Relaxed point defects in GaInSeTe (Pnma)

Each is one defect in a periodic cell, named by the atoms that it adds and removes. Nearby atoms may have rearranged, and its site needn't be the most stable one. Unless it was free, the lattice is the bulk crystal's, which may come from another functional.

One interstitial Te atom (Ga16In16Se16Te17, charge -1, atomic moments summing to 0.6 μB), loosely relaxed in r2SCAN+rVV10:
65
Lattice="0 8.0945 -6.995 0 -8.0945 -6.995 -16.9808 0 0" pbc="T T T"
Ga -5.69 1.125 -12.444
In -3.081 1.117 -12.356
Ga -15.006 1.13 -12.129
In -11.475 -0.307 -11.462
Te -6.92 -0.93 -11.3
Se -1.823 -0.896 -11.152
Se -1.819 3.127 -11.149
Se -15.042 -3.008 -9.884
Te -10.029 -3.07 -9.809
Se -15.483 0.965 -9.761
Te -9.749 0.95 -9.611
Ga -2.88 -4.95 -8.951
Ga -2.921 -0.866 -8.954
Ga -2.91 3.123 -8.947
In -5.493 -4.953 -8.831
In -13.783 -0.926 -8.814
In -5.506 -0.889 -8.836
In -13.932 2.922 -8.802
In -5.503 3.122 -8.844
Ga -11.31 2.849 -8.657
In -13.848 -5.035 -8.529
Ga -11.132 -1.019 -8.456
Ga -11.199 -5.024 -8.433
Te -1.605 -6.988 -7.805
Te -1.649 -2.882 -7.829
Te -1.639 1.124 -7.756
Te -1.614 5.126 -7.815
Se -6.752 -6.986 -7.657
Se -6.732 -2.917 -7.646
Se -6.72 1.117 -7.59
Se -6.73 5.145 -7.645
Se -9.805 -4.833 -6.506
Te -15.841 -4.76 -6.388
Se -10.216 2.844 -6.434
Se -9.966 6.797 -6.45
Te -15.352 -0.932 -6.32
Te -15.348 3.037 -6.274
Te -15.619 6.942 -6.292
Se -10.163 -1.048 -6.235
Te -12.627 -6.289 -5.573
Ga -5.67 -2.935 -5.435
Ga -5.655 1.102 -5.384
Ga -5.651 5.13 -5.444
In -11.461 -3.209 -5.303
In -3.057 -2.926 -5.347
In -3.052 1.111 -5.298
In -11.441 4.857 -5.313
In -3.04 5.144 -5.346
Ga -14.109 -3.024 -5.214
In -11.506 0.927 -5.136
Ga -14.097 1.031 -5.076
Ga -14.062 5.089 -5.122
Te -6.962 -4.956 -4.283
Te -6.953 -0.927 -4.261
Te -6.957 3.129 -4.278
Se -1.769 -0.924 -4.15
Se -1.765 3.14 -4.144
Se -15.058 -3.038 -2.927
Te -10.185 -3.106 -2.755
Se -15.095 1.048 -2.829
Te -10.1 0.975 -2.675
Ga -2.875 -0.926 -1.96
In -5.482 -0.916 -1.833
In -13.912 -0.996 -1.594
Ga -11.307 -1.06 -1.46

One interstitial Ga atom (Ga17In16Se16Te16, charge +3), relaxed in r2SCAN+rVV10:
65
Lattice="0 8.0945 -6.995 0 -8.0945 -6.995 -16.9808 0 0" pbc="T T T"
Ga -8.581 1 -12.688
Ga -5.295 1.015 -12.351
In -2.715 1.007 -12.262
Ga -14.492 1.011 -12.08
In -11.925 1.007 -12.135
Te -6.721 -0.948 -11.243
Te -6.727 2.97 -11.244
Se -1.608 -1.062 -11.057
Se -1.605 3.072 -11.057
Se -15.279 -3.044 -9.902
Te -10.205 1.011 -9.854
Te -10.105 -3.049 -9.757
Se -15.409 1.008 -9.836
Ga -2.735 -5.079 -8.881
Ga -2.734 -1.009 -8.893
Ga -2.734 3.004 -8.893
In -5.363 -5.001 -8.808
In -14.034 -5.069 -8.719
Ga -11.411 -5.09 -8.67
In -14.046 -1.002 -8.74
In -5.353 -0.976 -8.709
In -14.043 3.017 -8.74
In -5.353 2.993 -8.712
Ga -11.425 -1.041 -8.631
Ga -11.421 3.069 -8.634
Te -1.438 -7.092 -7.772
Te -1.534 -3.04 -7.709
Te -1.528 1 -7.679
Te -1.534 5.039 -7.712
Se -6.628 -3.018 -7.587
Se -6.663 1.009 -7.557
Se -6.623 5.034 -7.582
Se -6.503 -7.087 -7.526
Se -10.491 -5.171 -6.365
Se -10.315 -1.018 -6.444
Se -10.312 3.034 -6.448
Se -10.494 7.18 -6.357
Te -15.535 -5.006 -6.304
Te -15.457 -1.007 -6.273
Te -15.459 3.025 -6.277
Te -15.534 7.026 -6.307
Ga -5.56 -3.003 -5.39
Ga -5.559 5.017 -5.381
In -11.575 1.01 -5.266
Ga -5.605 1.007 -5.337
In -11.59 -2.977 -5.189
In -2.938 -3.047 -5.24
In -2.994 1.005 -5.235
In -11.594 4.985 -5.188
In -2.937 5.055 -5.241
Ga -14.229 -3.04 -5.115
Ga -14.188 1.012 -5.112
Ga -14.232 5.06 -5.116
Te -6.889 -1.032 -4.207
Te -6.892 3.045 -4.207
Se -1.686 -1.011 -4.096
Se -1.689 3.02 -4.092
Se -15.279 -3.037 -2.907
Se -15.271 1.008 -2.916
Te -10.101 -3.017 -2.762
Te -10.099 1.01 -2.802
Ga -2.731 -1.016 -1.892
In -5.359 -1.078 -1.812
In -14.033 -1.01 -1.728
Ga -11.411 -0.98 -1.671

One interstitial Ga atom (Ga17In16Se16Te16, charge +1), relaxed in r2SCAN+rVV10:
65
Lattice="0 8.0945 -6.995 0 -8.0945 -6.995 -16.9808 0 0" pbc="T T T"
Ga -5.522 1.017 -12.27
In -2.914 1.007 -12.204
In -11.618 0.919 -12.147
Ga -14.218 0.992 -12.072
Te -6.877 -0.999 -11.192
Te -6.872 3.04 -11.207
Se -1.65 -1.024 -11.044
Se -1.671 3.032 -11.025
Se -15.305 -3.002 -9.915
Se -15.285 1.017 -9.872
Te -10.224 -3.036 -9.759
Te -10.081 0.998 -9.75
Ga -2.601 -5.064 -8.869
Ga -2.75 -1.003 -8.86
In -5.173 -5.057 -8.8
In -5.353 -0.932 -8.787
Ga -2.806 3.029 -8.848
In -14.163 -5.061 -8.714
In -14.029 -1.005 -8.697
In -13.988 3.032 -8.71
In -5.417 3.039 -8.735
Ga -11.58 -5.065 -8.625
Ga -11.421 -0.971 -8.576
Ga -11.371 3.023 -8.603
Ga -8.401 -5.064 -8.278
Te -1.484 -7.124 -7.676
Te -1.481 -3.006 -7.671
Te -1.522 1.024 -7.688
Te -1.523 5.038 -7.69
Se -6.469 -7.079 -7.555
Se -6.476 -3.037 -7.561
Se -6.66 1.013 -7.535
Se -6.663 5.06 -7.529
Se -10.496 -5.066 -6.379
Se -10.304 -1.01 -6.392
Se -10.285 3.028 -6.397
Se -10.303 7.067 -6.392
Te -15.463 3.034 -6.275
Te -15.479 7.08 -6.253
Te -15.475 -5.06 -6.209
Te -15.476 -1.011 -6.247
Ga -5.524 -3.034 -5.287
In -11.609 1.021 -5.267
Ga -5.553 0.986 -5.338
In -11.611 5.035 -5.27
Ga -5.554 5.091 -5.335
In -11.62 -2.958 -5.155
In -2.917 -3.038 -5.21
In -2.939 1 -5.222
In -2.94 5.063 -5.224
Ga -14.219 -3.018 -5.074
Ga -14.211 1.018 -5.107
Ga -14.213 5.056 -5.116
Te -6.875 -1.019 -4.199
Te -6.806 3.036 -4.172
Se -1.649 -1.008 -4.052
Se -1.623 3.032 -4.101
Se -15.286 -3.046 -2.874
Se -15.307 0.973 -2.917
Te -10.088 -3.043 -2.756
Te -10.224 0.999 -2.762
Ga -2.753 -1.033 -1.871
In -5.357 -1.09 -1.792
In -14.027 -1.025 -1.704
Ga -11.42 -1.069 -1.581

One interstitial Ga atom (Ga17In16Se16Te16, charge +2, atomic moments summing to 0.7 μB), relaxed in r2SCAN+rVV10:
65
Lattice="0 8.0945 -6.995 0 -8.0945 -6.995 -16.9808 0 0" pbc="T T T"
Ga -8.575 1.001 -12.696
Ga -5.336 1.011 -12.342
In -2.755 1.006 -12.255
Ga -14.43 1.013 -12.082
In -11.86 1.005 -12.141
Te -6.733 -0.984 -11.23
Te -6.739 2.998 -11.228
Se -1.629 -1.059 -11.055
Se -1.632 3.068 -11.051
Se -15.3 -3.039 -9.903
Te -10.099 -3.044 -9.757
Se -15.381 1.008 -9.849
Te -10.175 1.012 -9.821
Ga -2.747 -5.064 -8.884
Ga -2.741 -1.013 -8.879
Ga -2.743 3.019 -8.871
In -5.361 -4.989 -8.812
In -14.043 -5.067 -8.736
Ga -11.427 -5.076 -8.676
In -14.039 -1.011 -8.737
In -5.352 -0.987 -8.709
In -14.038 3.026 -8.738
In -5.354 3 -8.709
Ga -11.42 -1.035 -8.626
Ga -11.42 3.064 -8.629
Te -1.466 -7.09 -7.767
Te -1.512 -3.042 -7.712
Te -1.518 1.003 -7.685
Te -1.511 5.049 -7.712
Se -6.486 -7.088 -7.554
Se -6.647 -3.021 -7.584
Se -6.671 1.007 -7.566
Se -6.645 5.035 -7.581
Se -10.494 -5.121 -6.384
Se -10.31 -1.018 -6.435
Se -10.312 3.032 -6.439
Se -10.494 7.13 -6.38
Te -15.515 -5.015 -6.299
Te -15.452 -1.004 -6.268
Te -15.454 3.023 -6.271
Te -15.509 7.035 -6.294
Ga -5.554 -3.003 -5.394
Ga -5.599 1.011 -5.351
Ga -5.552 5.012 -5.391
In -2.939 -3.042 -5.255
In -2.937 5.049 -5.255
In -11.604 -2.97 -5.182
In -11.566 1.007 -5.248
In -2.985 1.004 -5.244
In -11.605 4.981 -5.18
Ga -14.225 -3.035 -5.107
Ga -14.178 1.012 -5.109
Ga -14.225 5.051 -5.104
Te -6.885 -1.026 -4.219
Te -6.889 3.042 -4.214
Se -1.685 -1.012 -4.094
Se -1.687 3.019 -4.091
Se -15.299 -3.042 -2.91
Se -15.288 1.008 -2.926
Te -10.099 -3.023 -2.764
Te -10.099 1.01 -2.78
Ga -2.744 -1.025 -1.894
In -5.36 -1.093 -1.819
In -14.045 -1.013 -1.74
Ga -11.43 -0.995 -1.678

One interstitial In atom (Ga16In17Se16Te16, charge +3), relaxed in r2SCAN+rVV10:
65
Lattice="0 8.0945 -6.995 0 -8.0945 -6.995 -16.9808 0 0" pbc="T T T"
In -8.576 1.001 -12.698
Ga -5.22 1.016 -12.354
In -2.651 1.008 -12.269
Ga -14.54 1.01 -12.068
In -11.986 1.01 -12.101
Te -6.669 -0.952 -11.259
Te -6.676 2.976 -11.262
Se -1.6 3.089 -11.05
Se -1.601 -1.073 -11.05
Se -15.296 -3.045 -9.893
Se -15.42 1.007 -9.815
Te -10.219 1.001 -9.842
Te -10.092 -3.053 -9.742
Ga -2.725 -5.068 -8.896
Ga -2.735 -1.01 -8.89
Ga -2.737 3.01 -8.89
In -5.341 -4.958 -8.837
In -14.051 -5.072 -8.718
Ga -11.434 -5.09 -8.684
In -14.057 -1.01 -8.726
In -5.345 -0.965 -8.685
In -14.052 3.022 -8.727
In -5.347 2.986 -8.689
Ga -11.439 -1.065 -8.614
Ga -11.432 3.077 -8.627
Te -1.428 -7.091 -7.798
Te -1.521 -3.038 -7.719
Te -1.534 1.002 -7.683
Te -1.52 5.038 -7.723
Se -6.649 -3.011 -7.601
Se -6.687 1.01 -7.558
Se -6.646 5.032 -7.596
Se -6.424 -7.083 -7.543
Se -10.555 -5.161 -6.353
Se -10.3 -1.021 -6.439
Se -10.301 3.035 -6.449
Te -15.546 -4.997 -6.298
Te -15.456 -1.003 -6.257
Te -15.459 3.02 -6.263
Te -15.537 7.011 -6.297
Se -10.558 7.173 -6.347
Ga -5.545 -2.974 -5.423
Ga -5.543 4.993 -5.417
In -2.929 -3.041 -5.258
In -11.564 1.008 -5.265
Ga -5.611 1.01 -5.339
In -2.925 5.053 -5.259
In -11.609 -2.941 -5.159
In -3 1.005 -5.241
In -11.607 4.95 -5.157
Ga -14.235 -3.039 -5.103
Ga -14.174 1.013 -5.107
Ga -14.234 5.048 -5.098
Te -6.896 -1.035 -4.217
Te -6.899 3.054 -4.217
Se -1.682 -1.007 -4.106
Se -1.683 3.018 -4.108
Se -15.294 -3.039 -2.901
Se -15.278 1.007 -2.922
Te -10.097 1.008 -2.783
Te -10.092 -3.02 -2.749
Ga -2.722 -1.023 -1.901
In -5.34 -1.115 -1.84
In -14.049 -1.011 -1.727
Ga -11.433 -0.986 -1.687

One interstitial In atom (Ga16In17Se16Te16, charge +1), relaxed in r2SCAN+rVV10:
65
Lattice="0 8.0945 -6.995 0 -8.0945 -6.995 -16.9808 0 0" pbc="T T T"
In -8.58 0.991 -12.843
Ga -5.312 1.006 -12.304
In -2.736 1.008 -12.227
Ga -14.423 1.012 -12.073
In -11.862 1.009 -12.13
Te -6.683 -1.032 -11.188
Te -6.691 3.038 -11.191
Se -1.611 -1.061 -11.037
Se -1.606 3.076 -11.04
Se -15.384 -3.025 -9.903
Se -15.398 1.006 -9.851
Te -10.136 -3.045 -9.758
Te -10.194 1.01 -9.787
Ga -2.678 -5.021 -8.905
In -5.267 -4.933 -8.853
Ga -2.711 3.028 -8.853
In -14.117 -5.063 -8.769
Ga -2.706 -1.018 -8.845
Ga -11.514 -5.058 -8.7
In -14.072 -1.025 -8.739
In -5.303 -1.005 -8.684
In -14.071 3.038 -8.741
In -5.308 3.023 -8.689
Ga -11.457 -1.033 -8.623
Ga -11.455 3.057 -8.624
Te -1.476 -7.087 -7.76
Te -1.436 -3.033 -7.696
Te -1.478 1.009 -7.684
Te -1.444 5.046 -7.703
Se -6.263 -7.085 -7.624
Se -6.618 -3.038 -7.575
Se -6.628 1.009 -7.569
Se -6.62 5.053 -7.572
Se -10.641 -5.026 -6.402
Se -10.352 -1.015 -6.422
Se -10.35 3.024 -6.424
Se -10.655 7.038 -6.41
Te -15.519 -5.024 -6.29
Te -15.478 -0.982 -6.271
Te -15.486 3.006 -6.281
Te -15.512 7.04 -6.284
Ga -5.503 -2.996 -5.391
Ga -5.56 1.013 -5.352
Ga -5.499 5 -5.392
In -2.894 -3.029 -5.265
In -2.891 5.04 -5.265
In -11.587 1.005 -5.214
In -2.942 1.007 -5.245
In -11.688 4.929 -5.15
Ga -14.285 -3.012 -5.083
In -11.692 -2.921 -5.149
Ga -14.198 1.019 -5.104
Ga -14.28 5.023 -5.085
Te -6.847 -1.023 -4.219
Te -6.854 3.04 -4.217
Se -1.62 -1.006 -4.109
Se -1.618 3.017 -4.107
Se -15.365 1.01 -2.95
Se -15.388 -3.057 -2.906
Te -10.13 -3.033 -2.768
Te -10.137 1.005 -2.735
In -5.271 -1.144 -1.855
Ga -2.683 -1.057 -1.915
In -14.123 -1.017 -1.776
Ga -11.521 -1.027 -1.718

One interstitial In atom (Ga16In17Se16Te16, charge +2, atomic moments summing to 0.7 μB), relaxed in r2SCAN+rVV10:
65
Lattice="0 8.0945 -6.995 0 -8.0945 -6.995 -16.9808 0 0" pbc="T T T"
In -8.573 0.997 -12.834
Ga -5.26 1.006 -12.307
In -2.687 1.008 -12.236
Ga -14.482 1.009 -12.068
In -11.923 1.008 -12.108
Te -6.686 -0.992 -11.224
Te -6.69 3.001 -11.227
Se -1.591 -1.068 -11.041
Se -1.594 3.081 -11.036
Se -15.352 -3.031 -9.899
Te -10.125 -3.052 -9.75
Se -15.42 1.008 -9.836
Te -10.202 1.008 -9.812
Ga -2.69 -5.039 -8.902
Ga -2.713 -1.015 -8.871
Ga -2.715 3.029 -8.861
In -5.292 -4.94 -8.845
In -14.1 -5.068 -8.75
Ga -11.489 -5.074 -8.692
In -14.071 -1.014 -8.737
In -5.318 -0.985 -8.689
In -14.073 3.03 -8.737
In -5.321 3.002 -8.694
Ga -11.453 -1.043 -8.625
Ga -11.455 3.061 -8.63
Te -1.449 -7.082 -7.771
Te -1.466 -3.032 -7.708
Te -1.5 1.006 -7.684
Te -1.466 5.048 -7.707
Se -6.31 -7.086 -7.579
Se -6.62 -3.025 -7.581
Se -6.642 1.009 -7.559
Se -6.62 5.042 -7.582
Se -10.609 -5.092 -6.381
Se -10.341 -1.019 -6.431
Se -10.344 3.03 -6.437
Se -10.618 7.103 -6.386
Te -15.538 -5.018 -6.295
Te -15.477 -0.994 -6.27
Te -15.485 3.014 -6.274
Te -15.534 7.029 -6.289
Ga -5.514 -2.995 -5.397
Ga -5.513 5.002 -5.399
In -2.898 -3.035 -5.257
Ga -5.566 1.01 -5.343
In -2.898 5.048 -5.258
In -11.662 -2.932 -5.155
In -11.591 1.005 -5.239
In -2.95 1.007 -5.235
In -11.66 4.942 -5.154
Ga -14.273 -3.026 -5.098
Ga -14.202 1.015 -5.107
Ga -14.271 5.035 -5.094
Te -6.86 -1.028 -4.218
Te -6.863 3.043 -4.215
Se -1.636 -1.008 -4.099
Se -1.632 3.022 -4.104
Se -15.353 -3.049 -2.907
Se -15.341 1.008 -2.941
Te -10.12 -3.029 -2.762
Te -10.13 1.006 -2.758
In -5.291 -1.137 -1.851
Ga -2.69 -1.035 -1.901
In -14.104 -1.012 -1.754
Ga -11.493 -1.012 -1.709

Se in place of one Ga atom (Ga15In16Se17Te16, charge +1), loosely relaxed in r2SCAN+rVV10:
64
Lattice="0 8.0945 -6.995 0 -8.0945 -6.995 -16.9808 0 0" pbc="T T T"
Ga -5.613 1.016 -12.364
In -11.574 1.015 -12.268
In -3.003 1.01 -12.254
Se -14.357 1.014 -12.1
Te -6.889 -1.003 -11.208
Te -6.889 3.034 -11.209
Se -1.717 -1.013 -11.086
Se -1.722 3.031 -11.077
Se -15.263 -3.007 -9.909
Te -10.03 -3.029 -9.775
Te -10.202 1.012 -9.796
Se -15.307 1.016 -9.534
Ga -2.834 -5.069 -8.871
In -13.926 -5.047 -8.856
Ga -2.793 -1.022 -8.888
Ga -2.793 3.034 -8.873
In -5.445 -5.065 -8.766
In -5.409 -1.029 -8.766
In -5.41 3.051 -8.765
Ga -11.328 -5.063 -8.685
In -13.962 -1.066 -8.627
Ga -11.361 -1.066 -8.589
In -13.961 3.097 -8.625
Ga -11.362 3.09 -8.586
Te -1.556 -7.086 -7.719
Te -1.546 -3.058 -7.702
Te -1.558 1.003 -7.7
Te -1.547 5.078 -7.701
Se -6.705 -7.082 -7.568
Se -6.698 -3.036 -7.583
Se -6.664 1.012 -7.598
Se -6.699 5.06 -7.587
Se -10.357 -5.057 -6.43
Te -15.44 -4.92 -6.431
Se -10.237 -1.008 -6.414
Se -10.24 3.036 -6.413
Te -15.442 6.949 -6.435
Se -10.36 7.085 -6.428
Te -15.456 -1.026 -6.219
Te -15.459 3.051 -6.22
Ga -5.624 -3.038 -5.38
Ga -5.629 1.016 -5.372
Ga -5.627 5.07 -5.383
In -3.015 5.06 -5.25
In -11.522 -2.994 -5.205
In -3.012 -3.043 -5.25
In -11.521 1.013 -5.238
In -3.021 1.01 -5.249
In -11.528 5.023 -5.205
Ga -14.133 -3.004 -5.08
Ga -14.145 1.013 -5.125
Ga -14.138 5.033 -5.084
Te -6.898 -1.013 -4.227
Te -6.898 3.044 -4.229
Se -1.747 -1.015 -4.077
Se -1.749 3.035 -4.075
Se -15.263 -3.059 -2.912
Se -15.248 1.014 -2.937
Te -10.027 -3.043 -2.779
Te -10.028 1.012 -2.798
In -13.924 -1.019 -1.862
Ga -2.833 -1.009 -1.882
In -5.444 -1.004 -1.771
Ga -11.326 -1.011 -1.693

Se in place of one In atom (Ga16In15Se17Te16, charge +1), relaxed in r2SCAN+rVV10:
64
Lattice="0 8.0945 -6.995 0 -8.0945 -6.995 -16.9808 0 0" pbc="T T T"
Ga -5.651 1.013 -12.373
In -3.035 1.011 -12.263
Se -11.191 1.006 -12.225
Ga -13.858 1.013 -12.092
Te -6.941 -1.005 -11.226
Te -6.938 3.032 -11.227
Se -1.762 -1.014 -11.088
Se -1.766 3.034 -11.082
Se -15.327 -3.048 -9.905
Se -14.97 1.009 -9.932
Te -9.998 -3.062 -9.755
Te -10.212 1.009 -9.646
Ga -2.846 -5.072 -8.866
Ga -2.844 -1.03 -8.89
Ga -2.84 3.042 -8.877
In -13.994 -5.062 -8.814
In -5.458 -5.07 -8.765
In -5.459 -1.02 -8.781
In -5.456 3.043 -8.779
Ga -11.399 -5.052 -8.704
In -13.986 -1.121 -8.67
In -13.986 3.136 -8.666
Ga -11.394 -1.148 -8.559
Ga -11.394 3.165 -8.554
Te -1.557 -7.085 -7.712
Te -1.571 -3.051 -7.711
Te -1.577 1.003 -7.742
Te -1.57 5.071 -7.71
Se -6.736 -7.084 -7.579
Se -6.721 -3.04 -7.587
Se -6.726 1.012 -7.606
Se -6.722 5.063 -7.588
Se -10.36 -4.876 -6.488
Se -10.365 6.887 -6.493
Se -10.216 -0.982 -6.416
Se -10.215 2.994 -6.416
Te -15.476 -1.013 -6.269
Te -15.476 3.027 -6.263
Te -15.195 -5.109 -6.232
Te -15.189 7.126 -6.228
Ga -5.653 -3.036 -5.381
Ga -5.653 1.011 -5.395
Ga -5.652 5.069 -5.384
In -3.042 -3.043 -5.265
In -3.04 1.011 -5.281
In -3.041 5.062 -5.265
In -11.547 -2.902 -5.156
In -11.533 1.005 -5.225
In -11.548 4.914 -5.157
Ga -14.147 -2.959 -5.069
Ga -14.161 1.005 -5.136
Ga -14.149 4.974 -5.058
Te -6.919 -1.007 -4.227
Te -6.912 3.035 -4.232
Se -1.783 -1.01 -4.088
Se -1.785 3.031 -4.084
Se -15.32 -3.032 -2.917
Se -15.282 1.009 -2.947
Te -9.995 -3.02 -2.762
Te -10.069 1.004 -2.759
Ga -2.844 -1.004 -1.878
In -13.997 -1.016 -1.82
In -5.457 -1.002 -1.771
Ga -11.402 -1.035 -1.717

Te in place of one Ga atom (Ga15In16Se16Te17, charge +3), relaxed in r2SCAN+rVV10:
64
Lattice="0 8.0945 -6.995 0 -8.0945 -6.995 -16.9808 0 0" pbc="T T T"
In -11.21 1.014 -12.258
Ga -5.525 1.015 -12.336
In -2.922 1.012 -12.211
Te -14.229 1.012 -12.087
Te -6.763 -1.018 -11.162
Te -6.759 3.049 -11.164
Se -1.624 -1.03 -11.077
Se -1.62 3.053 -11.082
Se -15.394 -3.017 -9.925
Te -10.21 -3.01 -9.794
Se -15.705 1.012 -9.709
Te -10.15 1.007 -9.694
Ga -2.749 -5.064 -8.872
Ga -2.618 -1.052 -8.869
Ga -2.617 3.069 -8.874
In -14.082 -5.058 -8.82
In -5.357 -5.048 -8.754
Ga -11.465 -5.07 -8.685
In -5.258 -1.056 -8.738
In -14.162 -1.008 -8.697
In -14.159 3.03 -8.695
In -5.258 3.083 -8.736
Ga -11.532 -1.019 -8.638
Ga -11.529 3.038 -8.647
Te -1.342 1.011 -7.768
Te -1.529 -7.085 -7.708
Se -6.575 -7.081 -7.554
Te -1.392 -3.125 -7.647
Se -6.594 -3.024 -7.571
Se -6.483 1.013 -7.614
Se -6.595 5.052 -7.571
Te -1.392 5.145 -7.649
Se -10.346 -4.975 -6.493
Se -10.345 7.002 -6.492
Te -15.691 -4.932 -6.391
Se -10.45 -1.012 -6.44
Se -10.455 3.037 -6.447
Te -15.691 6.951 -6.392
Te -15.54 -0.996 -6.224
Te -15.543 3.023 -6.226
Ga -5.525 -3.031 -5.374
Ga -5.478 1.013 -5.396
Ga -5.528 5.064 -5.372
In -11.666 -3.027 -5.232
In -2.918 -3.023 -5.228
In -11.651 1.013 -5.21
In -2.835 1.013 -5.238
In -2.921 5.047 -5.228
In -11.666 5.054 -5.234
Ga -14.276 -3.021 -5.107
Ga -14.25 1.015 -5.077
Ga -14.277 5.044 -5.102
Te -6.77 -0.986 -4.231
Te -6.77 3.015 -4.234
Se -1.615 -1.021 -4.062
Se -1.619 3.046 -4.058
Se -15.39 -3.056 -2.932
Se -15.403 1.011 -2.914
Te -10.21 -3.055 -2.797
Te -10.137 1.016 -2.795
Ga -2.747 -1.012 -1.885
In -14.082 -1.015 -1.825
In -5.355 -1.02 -1.758
Ga -11.463 -0.993 -1.691

Te in place of one Ga atom (Ga15In16Se16Te17, charge +1), loosely relaxed in r2SCAN+rVV10:
64
Lattice="0 8.0945 -6.995 0 -8.0945 -6.995 -16.9808 0 0" pbc="T T T"
Ga -5.636 1.015 -12.368
In -11.437 1.014 -12.295
In -3.026 1.012 -12.262
Te -14.415 1.015 -12.067
Te -6.913 -1.005 -11.219
Te -6.912 3.034 -11.219
Se -1.745 -1.008 -11.085
Se -1.746 3.03 -11.082
Se -15.222 -2.984 -9.911
Te -10.026 -3.024 -9.79
Te -10.14 1.008 -9.778
Se -15.353 1.017 -9.366
Ga -2.847 -5.071 -8.875
Ga -2.84 -1.013 -8.893
Ga -2.836 3.023 -8.885
In -5.456 -5.065 -8.768
In -13.897 -5.035 -8.85
In -5.449 -1.019 -8.771
In -5.446 3.043 -8.77
Ga -11.299 -5.057 -8.675
In -13.934 -1.068 -8.585
Ga -11.334 -1.056 -8.592
In -13.932 3.1 -8.587
Ga -11.333 3.073 -8.59
Te -1.569 -7.089 -7.723
Te -1.585 -3.042 -7.716
Te -1.603 1.002 -7.694
Te -1.583 5.058 -7.719
Se -6.719 -7.082 -7.574
Se -6.712 -3.037 -7.585
Se -6.7 1.012 -7.59
Se -6.713 5.062 -7.587
Se -10.258 -5.032 -6.453
Te -15.509 -4.805 -6.509
Te -15.511 6.832 -6.509
Se -10.217 -1.009 -6.413
Se -10.218 3.038 -6.412
Se -10.257 7.057 -6.447
Te -15.434 -1.01 -6.184
Te -15.437 3.038 -6.19
Ga -5.642 -3.034 -5.381
Ga -5.65 1.018 -5.37
Ga -5.64 5.068 -5.383
In -3.032 -3.039 -5.253
In -3.03 5.06 -5.254
In -11.498 -3.015 -5.231
In -11.496 1.014 -5.241
In -3.046 1.011 -5.242
In -11.503 5.043 -5.23
Ga -14.109 -3.006 -5.094
Ga -14.112 1.018 -5.104
Ga -14.115 5.032 -5.092
Te -6.916 -1.012 -4.227
Te -6.915 3.046 -4.228
Se -1.76 -1.014 -4.082
Se -1.763 3.036 -4.078
Se -15.22 -3.08 -2.92
Se -15.213 1.015 -2.917
Te -10.029 -3.046 -2.791
Te -10.022 1.009 -2.796
In -13.899 -1.031 -1.854
Ga -2.847 -1.011 -1.889
In -5.456 -1.004 -1.774
Ga -11.302 -1.015 -1.674

Te in place of one Ga atom (Ga15In16Se16Te17, charge +2, atomic moments summing to 0.6 μB), relaxed in r2SCAN+rVV10:
64
Lattice="0 8.0945 -6.995 0 -8.0945 -6.995 -16.9808 0 0" pbc="T T T"
In -11.122 1.009 -12.41
Ga -5.593 1.018 -12.349
Te -14.046 1.013 -12.192
In -2.99 1.012 -12.213
Te -6.84 -1.009 -11.17
Te -6.847 3.037 -11.171
Se -1.692 -1.016 -11.058
Se -1.69 3.039 -11.057
Se -15.306 -3.004 -9.912
Te -10.128 -2.991 -9.825
Te -10.155 1.007 -9.786
Se -15.67 1.013 -9.558
Ga -2.799 -5.07 -8.853
Ga -2.722 3.055 -8.851
In -13.977 -5.038 -8.832
Ga -2.72 -1.04 -8.849
In -5.409 -5.051 -8.748
Ga -11.367 -5.045 -8.712
In -14.116 -0.961 -8.681
Ga -11.49 -1.018 -8.658
In -5.345 -1.039 -8.733
In -14.114 2.988 -8.686
Ga -11.488 3.035 -8.672
In -5.346 3.064 -8.735
Te -1.548 -7.085 -7.682
Te -1.517 1.011 -7.664
Te -1.496 5.118 -7.651
Se -6.664 -7.076 -7.56
Te -1.49 -3.092 -7.644
Se -6.665 -3.028 -7.566
Se -6.594 1.013 -7.587
Se -6.664 5.052 -7.566
Se -10.217 -4.942 -6.536
Se -10.359 -0.999 -6.475
Se -10.356 3.024 -6.486
Se -10.219 6.962 -6.54
Te -15.527 -4.966 -6.379
Te -15.521 6.991 -6.382
Te -15.491 -1.021 -6.199
Te -15.491 3.042 -6.205
Ga -5.602 -3.038 -5.359
Ga -5.599 1.016 -5.354
Ga -5.603 5.059 -5.358
In -11.579 -3.022 -5.268
In -11.592 1.017 -5.258
In -11.577 5.04 -5.271
In -2.994 -3.029 -5.207
In -2.986 1.015 -5.187
In -2.994 5.054 -5.213
Ga -14.184 -3.014 -5.073
Ga -14.192 1.016 -5.082
Ga -14.182 5.03 -5.079
Te -6.873 -1.011 -4.208
Te -6.878 3.037 -4.204
Se -1.706 -1.01 -4.042
Se -1.7 3.04 -4.046
Se -15.31 -3.061 -2.913
Se -15.3 1.014 -2.894
Te -10.124 -3.085 -2.833
Te -10.087 1.017 -2.833
Ga -2.812 -0.995 -1.857
In -13.972 -1.028 -1.841
In -5.418 -1.013 -1.751
Ga -11.359 -1.025 -1.727
